Relaxed surfaces of W8V4TiHg2 (C2/m)

Miller indices refer to the conventional cell with roughly a = 100.2 Å, b = 3.1 Å, c = 3.1 Å, beta = 90.4°. A slab's termination, or an adsorbate's site, needn't be the most stable one. Unless it was free, the lattice is the bulk crystal's, which may come from another functional.

A (100) slab (4 Hg, 2 Ti, 8 V and 16 W atoms), relaxed in PBEsol:
30
Lattice="3.0893 0 0 0 3.0907 0 0 0 61.922" pbc="T T F"
Hg 0 1.229 7.134
Hg 1.545 1.206 9.802
Ti 0 2.754 11.737
W 1.545 1.207 13.301
V 0 2.751 14.782
W 1.545 1.204 16.327
W 0 2.749 17.898
V 1.545 1.202 19.417
W 0 2.746 20.935
W 1.545 1.2 22.516
V 0 2.745 24.036
W 1.545 1.198 25.553
W 0 2.743 27.134
V 1.545 1.197 28.652
W 0 2.741 30.171
W 1.545 1.195 31.751
V 0 2.74 33.27
W 1.545 1.193 34.788
W 0 2.738 36.369
V 1.545 1.192 37.886
W 0 2.736 39.406
W 1.545 1.19 40.987
V 0 2.734 42.505
W 1.545 1.188 44.024
W 0 2.732 45.595
V 1.545 1.186 47.14
W 0 2.729 48.621
Ti 1.545 1.183 50.185
Hg 0 2.73 52.12
Hg 1.545 2.708 54.788
